Relaxed structures from a DFT study of a Si dangling bond (backed by three Si, a model of the Pb1 centre) near the interface of SiO2 on Si(001)

They can include metastable forms and reference structures, such as a clean host or a free molecule. Learned potentials proposed many of the starting structures, and made any amorphous part.

A reaction's end (ClH5O86Si166), relaxed in HSE06:
258
Lattice="12.1738 0 0 0 12.1738 0 -0.3008 0.1299 29.8115" pbc="T T T"
O 5.973 6.098 0.131
O 0.93 8.331 0.055
Si 9.378 11.283 0.163
O 3.845 1.376 0.281
Si 2.436 8.941 0.397
O 10.44 10.137 0.541
Si 2.289 0.927 0.577
Si 4.483 5.567 0.64
Si 5.323 1.917 0.743
Si 7.457 6.648 0.687
Si 11.694 7.689 0.676
Si 11.922 3.922 0.772
Si 7.154 10.645 0.825
Si 9.574 3.314 0.925
O 9.886 0.362 1.03
Si 2.345 10.978 1.694
Si 3.512 7.35 1.83
Si 1.133 2.443 1.977
Si 12.096 5.881 2.017
Si 7.204 8.595 1.989
Si 10.914 9.451 1.973
Si 6.142 0.145 2.078
Si 4.833 3.754 2.078
Si 8.419 4.998 2.054
Si 9.678 1.431 2.254
Si 0.539 10.425 3.191
Si 4.173 11.57 3.194
Si 2.934 3.157 3.332
Si 1.768 6.654 3.277
Si 5.31 8.019 3.267
Si 6.649 4.308 3.425
Si 10.247 5.57 3.416
Si 9.045 9.117 3.374
Si 7.853 0.741 3.528
Si 11.601 1.798 3.476
Si 3.546 1.238 4.588
Si 1.137 8.559 4.566
Si 10.882 3.694 4.716
Si 2.372 4.932 4.737
Si 5.992 6.195 4.661
Si 4.754 9.813 4.662
Si 8.455 10.98 4.718
Si -0.036 12.12 4.744
Si 7.219 2.535 4.84
Si 9.658 7.359 4.79
Si 1.784 0.626 6.041
Si 5.337 1.851 6.039
Si 11.532 7.985 6.04
Si 2.934 9.164 6
Si 6.598 10.381 6.038
Si 9.081 3.104 6.117
Si 0.529 4.321 6.061
Si 4.205 5.541 6.057
Si 7.801 6.752 6.078
Si 10.279 11.569 6.077
Si 5.988 0.037 7.394
Si 9.676 1.244 7.416
Si 1.144 2.47 7.383
Si 4.777 3.689 7.398
Si 8.437 4.929 7.44
Si -0.067 6.148 7.406
Si 3.572 7.362 7.397
Si 7.209 8.572 7.428
Si 10.89 9.766 7.44
Si 2.361 10.979 7.397
Si 7.827 0.649 8.743
Si 11.498 1.872 8.757
Si 2.958 3.089 8.751
Si 6.603 4.284 8.769
Si 10.279 5.54 8.766
Si 1.757 6.735 8.761
Si 5.393 7.948 8.781
Si 9.049 9.155 8.785
Si 0.538 10.405 8.774
Si 4.175 11.585 8.758
Si -0.073 0.066 10.124
Si 3.562 1.255 10.098
Si 7.235 2.469 10.119
Si 10.899 3.705 10.115
Si 2.373 4.907 10.12
Si 5.989 6.101 10.141
Si 9.641 7.318 10.148
Si 1.127 8.557 10.101
Si 4.787 9.776 10.123
Si 8.438 11.008 10.106
Si 5.393 1.853 11.447
Si 2.951 9.145 11.445
Si 1.747 0.67 11.486
Si 9.063 3.111 11.468
Si 0.569 4.283 11.476
Si 4.17 5.502 11.523
Si 7.818 6.684 11.512
Si 11.482 7.936 11.463
Si 6.613 10.405 11.462
Si 10.26 11.636 11.458
Si 5.998 0.056 12.825
Si 9.679 1.304 12.82
Si 4.805 3.643 12.847
Si -0.033 6.108 12.808
Si 7.188 8.556 12.782
Si 10.834 9.776 12.766
Si 2.331 10.967 12.765
Si 1.187 2.489 12.893
Si 8.445 4.868 12.919
Si 3.531 7.353 12.851
Si 8.99 9.206 14.109
Si 0.501 10.327 14.086
Si 4.142 11.557 14.12
Si 7.829 0.753 14.157
Si 11.496 1.904 14.207
Si 10.358 5.512 14.18
Si 1.737 6.7 14.244
Si 5.374 7.983 14.155
Si 3.051 3.015 14.283
Si 6.576 4.225 14.273
Si 9.72 7.407 15.416
Si 8.372 11.071 15.429
Si -0.099 12.153 15.412
Si 5.974 6.166 15.475
Si 4.773 9.788 15.533
Si 3.592 1.1 15.616
Si 10.923 3.711 15.629
Si 2.502 4.895 15.594
Si 1.052 8.546 15.551
Si 7.143 2.393 15.742
Si 7.942 6.597 16.628
Si 10.284 11.434 16.715
Si 1.781 0.098 16.792
Si 2.836 9.352 16.807
Si 6.438 10.93 16.759
Si 8.883 3.56 16.872
Si 0.683 4.316 16.919
Si 11.249 8.457 16.872
Si 5.534 1.042 16.989
Si 4.307 5.57 16.999
O 8.294 5.072 17.102
O 10.738 9.953 17.239
O 2.329 10.819 17.306
O 0.388 5.767 17.592
H 4.796 4.344 17.695
H 10.041 0.14 17.888
O 7.846 7.635 17.879
O 3.083 8.416 18.142
O 1.274 0.762 18.187
O 1.058 3.341 18.174
O 6.872 10.157 18.152
O 9.21 3.11 18.411
O 11.335 7.832 18.376
Si 4.151 7.291 18.638
Si 11.699 6.337 18.829
Si 7.027 8.677 18.791
O 5.544 8.061 18.946
Si 1.593 2.086 19.034
O 10.363 5.461 18.985
Si 4.606 1.326 19.2
O 3.203 2.181 19.233
Si 9.664 4.139 19.585
O 4.309 12.008 19.8
O 3.727 6.697 20.112
O 5.636 2.094 20.185
O 0.41 6.324 20.157
O 7.838 8.819 20.175
O 0.787 1.964 20.432
O 8.411 4.623 20.45
O 10.762 3.386 20.458
H 2.127 10.985 20.599
O 6.082 5.708 20.789
O 10.59 0.853 21.131
O 8.006 1.452 21.106
H 2.41 7.929 21.078
O 8.717 11.134 21.12
Si 3.46 11.372 21.052
Si 11.535 2.177 21.16
Si 4.71 6.335 21.372
Si 6.551 2.005 21.514
Si 7.268 4.904 21.528
Si 8.124 9.683 21.51
Si 0.539 6.924 21.644
Si 9.118 0.418 21.659
O 1.716 8.02 21.735
O 4.219 10.083 21.664
O 11.327 7.628 22.05
O 6.716 3.498 22.107
O 3.352 0.323 22.212
O 5.056 7.682 22.178
O 4.015 5.215 22.298
O 6.728 9.789 22.299
O 9.204 9.011 22.48
O 5.858 1.062 22.641
O 0.789 5.649 22.606
Si 5.239 9.236 22.57
O 11.767 2.642 22.688
O 7.763 5.803 22.78
Si 4.333 1.117 23.212
O 3.887 2.662 23.157
O 9.971 4.571 23.196
Si 10.389 8.221 23.204
O 9.053 0.487 23.276
Si 3.88 4.21 23.559
Si 10.998 3.497 23.824
Si 8.953 5.636 23.863
Si 1.076 5.279 24.141
O 9.724 7.031 24.083
O 11.277 9.136 24.206
O 4.986 9.4 24.167
O 2.465 4.497 24.265
O 11.336 0.252 24.458
Si 9.876 0.92 24.588
O 4.246 0.444 24.688
O 10.091 2.512 24.717
O -0.078 4.287 24.703
O 5.043 4.476 24.658
O 1.104 6.635 24.993
O 1.705 11.984 24.971
O 4.82 7.011 25.078
O 8.412 5.106 25.281
Si 5.417 8.471 25.425
O 7.038 8.491 25.618
Si 0.233 12.14 25.617
Si 4.949 5.591 25.827
Si 11.171 9.354 25.816
Si 3.094 12.256 25.767
O 9.145 0.445 25.922
O 9.582 9.387 26.078
O -0.255 10.727 26.281
Si 1.097 7.346 26.436
O 2.216 8.508 26.416
O 0.336 1.28 26.602
O 11.845 8.104 26.613
Si 8.066 9.273 26.602
Si 7.754 5.093 26.749
O 3.688 5.227 26.747
O 6.278 5.736 26.719
O 7.495 10.78 26.737
O 3.301 10.968 26.712
O 2.926 1.363 26.751
O 4.75 8.898 26.834
O 7.469 3.587 27.232
Si 3.27 9.434 27.211
Si 8.306 12.104 27.178
Si 1.581 1.909 27.476
O 1.773 3.533 27.62
O 1.395 6.19 27.551
O 7.324 1.073 27.727
Si 2.491 4.998 27.795
O 8.711 5.926 27.759
O 8.157 8.517 28.028
Si 7.315 2.524 28.426
O 9.288 11.703 28.398
Si 8.715 7.195 28.795
O 2.901 9.308 28.782
O 1.309 1.221 28.917
Cl 5.549 10.761 29.042
H -0.151 4.292 29.175
O 5.932 2.568 29.283
O 3.173 5.178 29.259
O 8.583 2.817 29.378
O 10.231 7.452 29.363
